Relaxed structures from a DFT study of a regular In-O bond near the interface of amorphous Al2O3 on amorphous InGaZnO4

They can include metastable forms and reference structures, such as a clean host or a free molecule. Learned potentials proposed many of the starting structures, and made any amorphous part.

A reaction's end (Al52Ga20H2In20O159Zn20), relaxed in r2SCAN:
273
Lattice="11 0 0 0 11 0 0 0 25.6374" pbc="T T T"
O 7.565 9.416 0.129
O 0.317 9.919 0.192
Ga 8.298 3.674 0.287
In 2.584 3.928 0.497
Zn 3.488 0.541 0.725
O 5.685 7.19 0.665
In 9.438 9.127 0.898
Zn 6.439 10.659 0.948
O 9.002 5.222 1.13
Ga 5.686 5.283 1.066
In 10.943 6.126 1.13
In 3.566 7.499 1.109
O 1.378 7.697 1.1
O 5.855 3.162 1.195
O 3.836 5.373 1.308
O 9.119 2.538 1.589
Zn 0.007 2.898 1.642
O 3.298 9.8 1.615
H 8.901 0.824 1.686
O 0.53 0.98 1.738
O 3.122 2.207 1.695
Zn 1.431 9.584 1.831
O 8.984 10.92 2.131
O 0.934 4.482 2.161
O 5.543 0.186 2.527
O 9.654 7.616 2.451
Ga 5.737 2.057 2.594
O 6.374 5.537 2.838
Zn 8.412 5.709 2.959
H 8.136 8.531 3.007
O 7.257 8.943 2.994
Ga 10.546 0.339 3.139
O 4.226 7.721 3.132
Ga 2.805 2.016 3.491
Zn 8.814 2.781 3.526
O 0.378 9.699 3.496
In 4.047 9.853 3.612
O 7.206 1.829 3.666
O 1.092 6.722 3.695
O 4.584 2.638 3.943
Ga 10.731 7.925 3.938
Zn 5.005 4.739 4.033
Ga 1.333 4.877 3.964
In 6.114 7.462 4.097
O 2.711 0.36 4.243
O 1.557 3.017 4.342
O 9.312 4.457 4.255
In 7.136 10.761 4.258
O 10.127 1.442 4.516
Zn 2.912 7.076 4.468
O 3.189 5.143 4.595
O 7.948 6.849 4.92
O 5.597 9.444 4.987
Zn 1.48 10.084 5.178
O 2.876 8.793 5.283
O 6.218 4.161 5.476
O 8.692 10.065 5.465
Ga 5.615 2.427 5.583
Zn 0.076 2.988 5.678
O 10.569 8.116 5.718
O 0.794 4.941 5.889
O 6.631 0.999 6.01
In 8.229 4.966 5.955
O 5.127 6.748 5.958
In 9.684 0.558 6.497
In 2.724 4.122 6.458
In 8.578 8.219 6.534
O 4.07 2.396 6.639
In 4.484 8.562 6.711
Zn 0.176 6.544 6.766
O 0.713 10.755 6.811
O 9.661 2.646 7.03
Zn 2.66 0.986 7.141
O 1.431 2.576 7.2
O 4.154 10.57 7.329
Zn 5.617 5.445 7.357
O 9.277 6.331 7.38
O 1.471 7.638 7.703
O 6.86 8.825 7.688
In 6.335 10.935 7.746
O 7.359 4.437 7.792
Ga 0.749 9.301 7.998
O 3.982 4.57 8.068
O 8.402 0.43 8.188
In 8.055 2.588 8.54
Ga 4.357 2.755 8.603
O 6.035 1.933 8.701
O 10.033 9.114 8.721
In 0.196 3.089 8.837
O 4.2 8.343 8.858
Zn 8.417 5.563 9.038
O 3.274 1.234 9.139
Ga 3.818 10.208 9.184
O 5.948 6.141 9.257
Zn 2.317 7.468 9.406
O 1.945 9.813 9.368
O 10.907 1.181 9.625
O 9.386 3.862 9.656
In 6.267 8.185 9.658
O 5.641 10.399 9.828
O 1.663 3.954 10.012
In 9.346 10.938 10.046
Zn 1.627 0.562 10.134
O 8.273 7.122 10.245
Ga 9.969 7.922 10.2
Ga 4.705 5.311 10.325
O 4.51 3.456 10.415
O 0.459 6.935 10.429
Zn 6.076 1.294 10.594
O 8.033 1.524 10.605
O 3.239 6.458 10.719
Ga 2.836 3.059 11.206
O 9.74 9.386 11.374
In 1.152 5.364 11.626
O 2.174 1.44 11.719
In 9.181 2.855 11.733
O 3.395 9.364 11.825
O 5.442 5.939 12.01
Zn 7.528 6.295 11.983
Ga 4.225 7.527 11.968
O 5.904 8.495 11.958
O 5.194 1.231 12.265
O 10.954 3.672 12.268
O 8.121 4.547 12.406
Zn 4.996 10.334 12.4
O 2.805 4.3 12.539
O 10.102 1.067 12.774
Ga 0.925 1.272 13.04
Ga 9.8 8.948 13.165
O 8.311 7.743 13.254
Ga 2.286 9.107 13.307
Zn 4.35 4.918 13.417
O 0.55 8.276 13.448
O 3.264 7.344 13.5
Ga 5.918 2.05 13.701
O 0.547 5.619 13.677
O 7.772 2.187 13.769
Ga 6.696 8.438 13.772
O 1.538 10.751 13.886
O 5.866 3.858 14.025
Al 0.059 3.986 14.059
Al 7.755 4.06 14.061
O 6.256 10.191 14.066
O 0.995 2.513 14.348
Al 0.648 6.99 14.683
O 9.505 9.934 14.665
In 9.305 1.068 14.793
O 9.443 3.782 14.851
O 7.486 5.573 15.05
O 3.137 9.238 15.09
O 5.743 7.599 15.22
O 4.135 5.696 15.344
Al 3.662 7.511 15.317
O 5.318 1.447 15.384
Al 1.963 10.446 15.615
O 10.229 7.245 15.674
Al 6.19 10.927 15.67
O 3.084 3.399 15.836
Al 5.837 5.671 15.817
O 1.995 6.78 15.753
Al 1.425 2.515 16.089
O 0.681 4.261 16.118
Al 2.47 5.05 16.084
Al 8.657 6.493 16.061
O 7.825 0.318 16.225
Al 9.849 8.981 16.153
O 2.27 0.99 16.31
Al 4.604 2.755 16.421
O 8.187 8.238 16.374
O 0.52 9.659 16.367
O 10.55 1.862 16.488
Al 9.838 3.569 16.671
O 5.755 4.09 16.778
O 5.55 9.745 16.798
Al 6.514 8.201 16.932
O 8.087 2.805 17.247
O 8.942 5.139 17.203
O 3.983 7.665 17.296
O 6.654 6.371 17.372
Al 7.29 4.32 17.622
O 2.768 10.17 17.728
Al 7.903 1.151 17.779
O 4.31 1.932 17.94
O 2.55 5.208 17.856
Al 4.218 9.306 17.858
Al 2.657 1.046 18.148
O 1.56 2.568 18.066
Al 1.035 9.58 18.07
Al 2.76 6.871 18.336
O 10.335 3.503 18.5
O 10.185 9.082 18.488
Al 10.897 1.779 18.625
Al 1.174 4.299 18.619
O 1.396 7.945 18.57
O 6.495 0.527 18.654
O 6.746 8.483 18.717
O 0.875 0.191 18.826
O 9.332 0.803 18.751
O 0.137 5.739 18.883
Al 7.217 6.772 19.148
Al 9.475 5.034 19.204
O 7.479 4.728 19.337
O 8.957 6.826 19.329
Al 10.71 7.427 19.254
Al 5.128 1.504 19.481
O 4.574 9.335 19.643
Al 9.5 10.285 19.63
Al 6.4 9.958 19.789
O 3.351 0.883 19.903
O 3.493 6.726 19.947
O 1.912 4.236 20.327
O 0.463 1.906 20.442
O 5.976 6.375 20.368
O 5.992 2.791 20.469
O 8.017 10.152 20.497
Al 0.992 0.191 20.706
Al 4.872 7.755 20.746
Al 6.177 4.608 20.79
O 2.086 9.749 20.842
O 5.589 0.335 20.885
O 9.793 4.686 20.931
O 0.122 7.47 20.984
Al 3.777 10.457 20.952
Al 2.982 5.459 21.059
O 10.467 10.345 21.063
Al 1.332 2.99 21.453
O 6.226 8.767 21.468
O 4.404 4.561 21.675
Al 1.682 8.161 21.749
Al 6.617 1.637 21.814
Al 0.088 5.764 21.786
O 3.634 8.239 22.002
O 1.851 6.281 22.138
Al 7.618 9.608 22.129
O 8.282 2.323 22.219
O 7.203 4.812 22.31
Al 8.897 4.165 22.377
O 1.016 0.453 22.527
O 2.715 2.434 22.484
O 0.498 3.981 22.617
O 3.892 10.91 22.768
Al 4.166 3.325 22.931
Al 10.631 10.231 22.856
O 7.034 0.095 23.006
O 9.086 9.067 22.982
O 5.588 2.284 23.146
O 9.825 5.922 23.064
Al 2.492 0.838 23.288
O 0.791 8.845 23.253
O 5.08 6.479 23.629
Al 4.158 7.925 23.632
Al 6.599 5.717 23.71
Al 9.309 7.439 23.714
Al 5.39 10.848 23.74
Al 8.704 1.707 23.848
O 10.017 0.528 24.184
O 9.363 3.541 24.163
O 7.623 7.114 24.164
O 5.379 9.13 24.245
Al 0.132 3.941 24.305
O 4.086 3.422 24.702
O 2.854 8.048 24.773
O 2.177 0.554 24.953
Al 1.077 8.376 24.981
O 7.517 2.068 25.103
Al 5.741 2.569 25.064
O 6.69 4.635 25.139
Al 6.547 8.127 25.134
O 1.021 5.155 25.194
O 10.286 7.651 25.185
O 5.23 0.724 25.312
O 0.612 2.59 25.343
Al 0.478 0.759 25.485

A reaction's end (Al52Ga20H2In20O159Zn20), relaxed in HSE06:
273
Lattice="11 0 0 0 11 0 0 0 25.6374" pbc="T T T"
O 7.604 9.478 0.147
O 0.237 9.892 0.245
Ga 8.306 3.73 0.294
In 2.586 3.94 0.496
Zn 6.882 0.224 0.591
O 5.735 7.233 0.635
Zn 3.549 0.519 0.67
O 9.009 5.307 1.015
Ga 5.683 5.238 1.061
In 10.984 6.108 1.121
In 3.57 7.538 1.094
O 1.402 7.702 1.099
In 9.388 9.003 1.099
O 5.813 3.162 1.151
O 3.845 5.421 1.24
O 3.05 2.191 1.628
O 9.048 2.674 1.631
Zn 10.967 2.869 1.639
O 3.329 9.786 1.599
O 0.337 0.934 1.743
H 6.49 7.729 1.77
Zn 1.448 9.636 1.827
O 5.75 0.243 2.226
O 0.937 4.454 2.17
H 7.123 9.042 2.436
O 9.81 7.438 2.51
O 7.145 8.08 2.486
Ga 5.811 2.043 2.556
O 8.791 10.46 2.604
O 6.415 5.466 2.794
Zn 8.442 5.774 2.858
Ga 10.36 0.259 3.135
O 4.383 7.731 3.1
Ga 2.88 2.014 3.435
O 0.429 9.699 3.503
In 4.292 9.905 3.484
Zn 8.833 2.836 3.55
O 1.216 6.705 3.712
O 7.148 1.976 3.828
O 4.638 2.638 3.885
Ga 1.411 4.859 3.95
Zn 5.081 4.689 3.987
Ga 10.855 7.91 3.957
O 2.907 0.346 4.138
O 9.256 4.558 4.236
O 1.652 2.984 4.339
Zn 3.022 7.086 4.337
In 6.12 7.48 4.384
In 7.497 10.945 4.377
O 10.074 1.429 4.526
O 3.273 5.127 4.555
O 5.987 9.568 4.613
Zn 1.623 10.149 5.031
O 7.913 6.952 5.194
O 3.013 8.833 5.155
Ga 5.748 2.408 5.526
O 6.206 4.208 5.544
Zn 0.14 2.886 5.646
O 10.708 8.068 5.741
O 8.832 10.092 5.727
O 0.875 4.869 5.853
In 8.28 5.029 5.974
O 6.771 1.025 6.133
O 5.044 6.838 6.113
In 2.807 4.003 6.346
O 4.162 2.297 6.571
Zn 0.353 6.499 6.723
In 8.782 8.22 6.729
In 9.849 0.51 6.776
O 0.903 10.719 6.755
In 3.93 8.325 6.962
Zn 2.772 0.906 7.097
O 9.765 2.594 7.093
O 1.512 2.514 7.173
O 4.236 10.404 7.346
Zn 5.643 5.392 7.374
O 9.49 6.238 7.406
O 1.822 7.645 7.612
O 7.448 4.448 7.803
In 6.444 10.838 7.783
O 7.075 8.824 7.865
Ga 0.876 9.239 7.887
O 3.99 4.484 7.989
O 8.479 0.427 8.42
In 8.07 2.573 8.528
Ga 4.396 2.717 8.543
O 10.174 8.903 8.499
O 6.063 1.915 8.692
In 0.258 3.048 8.786
Zn 8.579 5.527 9.022
O 3.329 1.174 9.104
O 4.227 8.332 9.07
Ga 3.905 10.223 9.227
O 5.911 6.107 9.28
O 1.989 9.751 9.342
O 10.958 1.086 9.458
O 9.462 3.824 9.646
Zn 2.264 7.588 9.589
In 6.31 8.135 9.666
O 5.678 10.422 9.9
O 1.644 3.928 10.026
Zn 1.66 0.523 10.062
Ga 9.989 7.945 10.095
O 8.33 7.078 10.226
In 9.384 0.21 10.428
O 4.49 3.434 10.38
Ga 4.691 5.291 10.358
O 0.483 6.963 10.428
Zn 6.039 1.363 10.59
O 7.971 1.718 10.693
O 3.204 6.409 10.78
Ga 2.836 3.037 11.189
O 9.743 9.379 11.296
In 1.19 5.358 11.623
O 2.146 1.418 11.665
In 9.169 3.053 11.705
O 3.394 9.347 11.846
O 5.42 5.923 12.031
Zn 7.506 6.351 11.972
Ga 4.218 7.508 11.989
O 5.905 8.457 11.981
O 5.202 1.232 12.288
O 10.96 3.701 12.298
Zn 5.028 10.326 12.339
O 10.089 1.031 12.548
O 2.808 4.242 12.549
O 8.095 4.626 12.456
Ga 0.9 1.252 12.982
Ga 9.797 8.926 13.097
O 8.293 7.781 13.24
Ga 2.285 9.116 13.32
Zn 4.345 4.883 13.432
O 0.537 8.284 13.434
O 3.25 7.358 13.52
Ga 5.941 2.033 13.718
O 0.576 5.63 13.657
O 7.798 2.205 13.792
Ga 6.678 8.453 13.794
O 1.502 10.753 13.878
O 5.869 3.837 14.04
Al 0.057 4.012 14.094
Al 7.733 4.086 14.09
O 6.25 10.203 14.078
O 0.87 2.442 14.335
O 9.498 9.977 14.568
Al 0.636 6.995 14.666
In 9.298 1.085 14.763
O 9.419 3.841 14.856
O 7.446 5.596 15.068
O 3.079 9.238 15.108
O 5.722 7.614 15.234
O 4.111 5.7 15.348
Al 3.624 7.514 15.329
O 5.323 1.458 15.4
O 10.184 7.261 15.614
Al 1.909 10.449 15.622
Al 6.181 10.935 15.683
O 3.053 3.392 15.808
Al 5.807 5.704 15.84
O 1.962 6.777 15.759
O 0.667 4.26 16.035
Al 9.808 9.002 16.041
Al 1.379 2.514 16.069
Al 2.443 5.045 16.074
Al 8.625 6.51 16.067
O 7.825 0.321 16.219
O 2.218 0.996 16.303
Al 4.581 2.771 16.413
O 8.168 8.271 16.352
O 0.443 9.682 16.368
O 10.49 1.878 16.462
Al 9.785 3.575 16.667
O 5.721 4.117 16.792
O 5.516 9.756 16.799
Al 6.494 8.225 16.937
O 8.052 2.827 17.242
O 8.92 5.158 17.204
O 3.945 7.669 17.288
O 6.646 6.399 17.373
Al 7.263 4.344 17.625
O 2.71 10.173 17.704
Al 7.886 1.166 17.768
O 2.499 5.206 17.846
Al 4.167 9.316 17.84
O 4.267 1.946 17.925
O 1.515 2.585 18.044
Al 2.612 1.057 18.136
Al 0.969 9.591 18.077
Al 2.711 6.875 18.317
O 10.31 3.525 18.486
O 6.468 0.551 18.634
Al 10.87 1.798 18.639
Al 1.14 4.306 18.644
O 1.358 7.953 18.552
O 10.18 9.103 18.562
O 6.718 8.501 18.714
O 0.847 0.213 18.825
O 9.307 0.829 18.752
O 0.111 5.754 18.896
Al 9.447 5.061 19.204
Al 7.194 6.794 19.153
O 7.453 4.758 19.334
O 8.932 6.845 19.324
Al 10.685 7.448 19.273
Al 5.098 1.524 19.459
O 4.53 9.357 19.623
Al 9.472 10.316 19.645
Al 6.361 9.979 19.782
O 3.315 0.9 19.877
O 3.452 6.736 19.924
O 1.874 4.241 20.34
O 0.44 1.925 20.436
O 5.968 2.817 20.44
O 5.941 6.398 20.358
O 7.979 10.181 20.483
Al 0.957 0.206 20.712
Al 4.83 7.775 20.722
Al 6.144 4.632 20.788
O 2.048 9.76 20.842
O 5.549 0.368 20.864
O 9.76 4.711 20.929
Al 3.73 10.485 20.923
Al 2.941 5.481 21.047
O 0.095 7.481 20.999
O 10.425 10.384 21.079
O 6.184 8.801 21.435
Al 1.292 2.998 21.472
O 4.366 4.587 21.645
Al 6.591 1.674 21.793
Al 0.048 5.779 21.796
Al 1.647 8.174 21.766
O 3.598 8.222 21.994
O 1.811 6.279 22.138
Al 7.587 9.623 22.108
O 8.255 2.346 22.225
O 7.18 4.848 22.3
Al 8.873 4.197 22.382
O 0.984 0.476 22.521
O 2.677 2.456 22.504
O 0.418 3.966 22.625
O 3.835 10.934 22.727
Al 4.131 3.365 22.908
Al 10.594 10.244 22.864
O 6.986 0.113 22.971
O 9.048 9.07 22.961
O 5.596 2.392 23.104
O 9.783 5.934 23.071
Al 2.445 0.849 23.309
O 0.754 8.861 23.269
O 5.051 6.475 23.646
Al 4.133 7.92 23.623
Al 6.582 5.746 23.71
Al 9.295 7.463 23.741
Al 5.335 10.849 23.67
Al 8.691 1.714 23.84
O 9.977 0.519 24.16
O 9.302 3.529 24.181
O 7.596 7.151 24.154
O 5.361 9.146 24.19
Al 0.094 3.898 24.321
O 4.056 3.473 24.671
O 2.835 8.074 24.764
O 2.118 0.515 24.966
Al 5.697 2.622 25.003
Al 1.038 8.403 25.009
O 7.492 1.945 25.149
O 6.685 4.603 25.105
Al 6.568 8.235 25.093
O 5.165 0.803 25.163
O 1.018 5.093 25.195
O 10.269 7.653 25.212
O 0.532 2.54 25.343
Al 0.406 0.718 25.509

A reaction's end (Al52Ga20H2In20O159Zn20), relaxed in HSE06:
273
Lattice="11 0 0 0 11 0 0 0 25.6374" pbc="T T T"
O 0.304 9.865 0.144
O 7.561 9.429 0.221
Ga 8.321 3.705 0.3
In 2.593 3.926 0.496
Zn 6.869 0.214 0.64
Zn 3.528 0.535 0.688
O 5.7 7.2 0.65
In 9.475 8.964 0.847
Ga 5.692 5.291 1.056
O 8.988 5.285 1.057
In 10.974 6.079 1.115
In 3.573 7.502 1.089
O 1.396 7.674 1.067
O 5.821 3.165 1.173
O 3.845 5.383 1.275
O 9.097 2.64 1.612
Zn 0.002 2.855 1.618
O 3.301 9.806 1.601
O 0.411 0.911 1.695
O 3.061 2.193 1.675
Zn 1.425 9.591 1.787
H 6.872 8.982 2.116
O 0.939 4.455 2.164
O 8.982 10.514 2.275
O 5.738 0.213 2.374
O 9.76 7.487 2.408
Ga 5.751 2.063 2.579
H 8.425 9.813 2.744
O 6.38 5.546 2.817
Zn 8.452 5.771 2.914
O 7.267 8.892 2.99
Ga 10.463 0.265 3.105
O 4.255 7.728 3.104
Ga 2.803 2.025 3.48
Zn 8.814 2.785 3.521
O 0.435 9.684 3.49
In 4.072 9.855 3.548
O 1.148 6.717 3.711
O 7.146 1.929 3.771
O 4.576 2.643 3.913
Ga 10.777 7.915 3.896
Zn 5.005 4.733 3.994
Ga 1.358 4.875 3.961
In 6.112 7.454 4.107
O 2.773 0.363 4.209
O 9.273 4.488 4.25
O 1.56 3.013 4.347
In 7.029 10.86 4.319
O 10.108 1.41 4.467
Zn 2.951 7.079 4.463
O 3.205 5.134 4.601
O 7.903 6.865 4.943
O 5.582 9.475 4.948
Zn 1.518 10.113 5.148
O 2.903 8.81 5.26
O 8.613 10.095 5.431
O 6.173 4.216 5.493
Ga 5.615 2.471 5.562
Zn 0.087 3 5.684
O 10.521 8.116 5.663
O 0.812 4.951 5.889
In 8.206 4.998 5.93
O 5.113 6.805 5.957
O 6.592 1.04 6.063
In 9.675 0.549 6.446
In 2.728 4.135 6.463
In 8.551 8.229 6.476
O 4.083 2.428 6.64
Zn 0.164 6.574 6.733
In 4.471 8.611 6.689
O 0.689 10.748 6.777
O 9.682 2.609 7.009
Zn 2.692 1.03 7.158
O 1.443 2.594 7.214
Zn 5.605 5.462 7.34
O 4.175 10.605 7.321
O 9.265 6.364 7.354
O 1.442 7.671 7.704
O 6.885 8.857 7.689
O 7.377 4.443 7.765
In 6.357 10.953 7.778
Ga 0.752 9.338 8.002
O 3.983 4.583 8.057
O 8.425 0.447 8.168
In 8.072 2.595 8.499
Ga 4.385 2.782 8.607
O 6.061 1.958 8.731
O 4.209 8.376 8.825
O 10.061 9.156 8.767
In 0.211 3.07 8.853
Zn 8.445 5.574 9.004
O 3.299 1.258 9.152
O 5.945 6.161 9.249
Ga 3.837 10.236 9.159
Zn 2.323 7.507 9.392
O 1.972 9.846 9.355
O 9.388 3.842 9.621
In 6.26 8.191 9.632
O 10.942 1.185 9.671
O 5.65 10.404 9.817
O 1.658 3.976 10.005
In 9.379 10.936 10.012
Zn 1.665 0.57 10.186
O 8.288 7.12 10.239
Ga 9.97 7.944 10.221
Ga 4.712 5.344 10.335
O 4.505 3.494 10.408
O 0.465 6.969 10.459
Zn 6.117 1.284 10.608
O 8.073 1.495 10.607
O 3.259 6.51 10.708
Ga 2.835 3.094 11.193
O 9.731 9.408 11.394
In 1.176 5.405 11.618
In 9.171 2.854 11.714
O 2.177 1.49 11.76
O 3.375 9.387 11.88
O 5.445 5.963 12.011
Zn 7.531 6.289 11.976
Ga 4.218 7.557 11.985
O 5.887 8.516 11.957
O 10.924 3.736 12.187
O 5.241 1.242 12.28
O 8.123 4.533 12.412
Zn 4.978 10.355 12.441
O 2.815 4.353 12.503
O 10.136 1.164 12.853
Ga 0.963 1.316 13.116
O 8.289 7.749 13.246
Ga 9.786 8.934 13.172
Ga 2.268 9.115 13.349
Zn 4.351 4.943 13.423
O 3.267 7.349 13.518
O 0.541 8.274 13.48
Ga 5.929 2.069 13.728
O 0.575 5.609 13.703
O 7.778 2.209 13.827
Ga 6.679 8.443 13.772
Al 10.995 3.997 13.938
O 1.531 10.773 13.933
O 5.865 3.876 14.026
Al 7.76 4.073 14.075
O 6.243 10.192 14.085
O 1.022 2.64 14.363
Al 0.642 6.98 14.709
O 9.489 9.93 14.662
In 9.29 1.057 14.817
O 9.472 3.86 14.858
O 7.476 5.579 15.059
O 3.107 9.231 15.113
O 5.737 7.606 15.223
Al 3.655 7.509 15.332
O 5.312 1.454 15.395
O 4.135 5.7 15.361
O 10.207 7.236 15.675
Al 1.952 10.445 15.666
Al 6.181 10.932 15.684
Al 5.834 5.668 15.827
O 1.99 6.768 15.775
O 3.076 3.406 15.87
Al 1.399 2.538 16.123
Al 2.492 5.057 16.131
Al 8.637 6.489 16.085
Al 9.832 8.972 16.141
O 7.814 0.309 16.238
O 2.245 1.008 16.317
O 10.531 1.875 16.432
Al 4.593 2.754 16.44
O 0.706 4.268 16.389
O 8.177 8.237 16.387
O 0.489 9.658 16.384
Al 9.84 3.57 16.683
O 5.748 4.087 16.785
O 5.535 9.751 16.804
Al 6.497 8.203 16.934
O 8.075 2.794 17.238
O 8.919 5.128 17.215
O 3.975 7.677 17.299
O 6.646 6.377 17.367
Al 7.282 4.302 17.625
O 2.738 10.17 17.706
Al 7.899 1.147 17.786
O 4.297 1.921 17.949
O 2.598 5.222 17.895
Al 4.2 9.319 17.855
O 1.535 2.532 18.109
Al 1.002 9.572 18.086
Al 2.638 1.046 18.158
Al 2.754 6.888 18.342
O 10.29 3.476 18.521
Al 1.121 4.317 18.487
O 10.171 9.07 18.508
O 1.38 7.942 18.576
O 6.488 0.527 18.66
Al 10.892 1.781 18.694
O 6.722 8.478 18.719
O 9.33 0.796 18.751
O 0.096 5.743 18.837
O 0.854 0.173 18.853
Al 7.197 6.766 19.144
Al 9.453 5.03 19.197
O 7.449 4.727 19.333
O 8.932 6.819 19.336
Al 10.687 7.415 19.252
Al 5.117 1.494 19.484
O 4.558 9.346 19.637
Al 9.494 10.28 19.635
Al 6.387 9.956 19.79
O 3.344 0.868 19.9
O 3.473 6.752 19.953
O 1.837 4.26 20.298
O 5.957 6.376 20.363
O 0.44 1.876 20.479
O 5.982 2.79 20.46
O 8.007 10.155 20.492
Al 0.977 0.165 20.726
Al 4.86 7.757 20.735
Al 6.155 4.61 20.784
O 2.074 9.73 20.839
O 5.582 0.341 20.891
O 9.775 4.672 20.915
Al 3.756 10.447 20.948
Al 2.946 5.451 21.014
O 0.111 7.437 20.977
O 10.45 10.323 21.073
Al 1.308 3.007 21.429
O 6.213 8.777 21.452
O 4.369 4.557 21.63
Al 1.675 8.134 21.736
Al 6.601 1.655 21.809
Al 0.078 5.732 21.764
O 3.631 8.237 21.999
O 1.839 6.259 22.131
Al 7.602 9.613 22.119
O 8.264 2.324 22.235
O 7.192 4.822 22.299
Al 8.886 4.174 22.369
O 1.004 0.415 22.541
O 2.685 2.44 22.474
O 0.445 3.953 22.612
O 3.867 10.924 22.749
Al 4.138 3.344 22.901
Al 10.621 10.199 22.858
O 7.013 0.096 23.007
O 9.786 5.884 23.035
O 9.061 9.044 22.975
O 5.601 2.362 23.127
O 0.784 8.81 23.231
Al 2.469 0.844 23.29
O 5.075 6.454 23.619
Al 4.171 7.906 23.616
Al 6.6 5.718 23.709
Al 9.296 7.409 23.681
Al 5.357 10.835 23.708
Al 8.692 1.688 23.849
O 9.985 0.492 24.162
O 9.317 3.508 24.186
O 7.615 7.12 24.186
O 5.386 9.127 24.211
Al 0.108 3.887 24.302
O 4.055 3.449 24.671
O 2.873 8.037 24.757
Al 1.094 8.344 24.95
O 2.16 0.54 24.952
Al 5.71 2.628 25.021
O 6.685 4.576 25.108
O 10.319 7.583 25.123
Al 6.552 8.178 25.142
O 5.193 0.782 25.223
O 7.503 1.93 25.172
O 1.02 5.084 25.189
O 0.562 2.534 25.322
Al 0.443 0.713 25.462
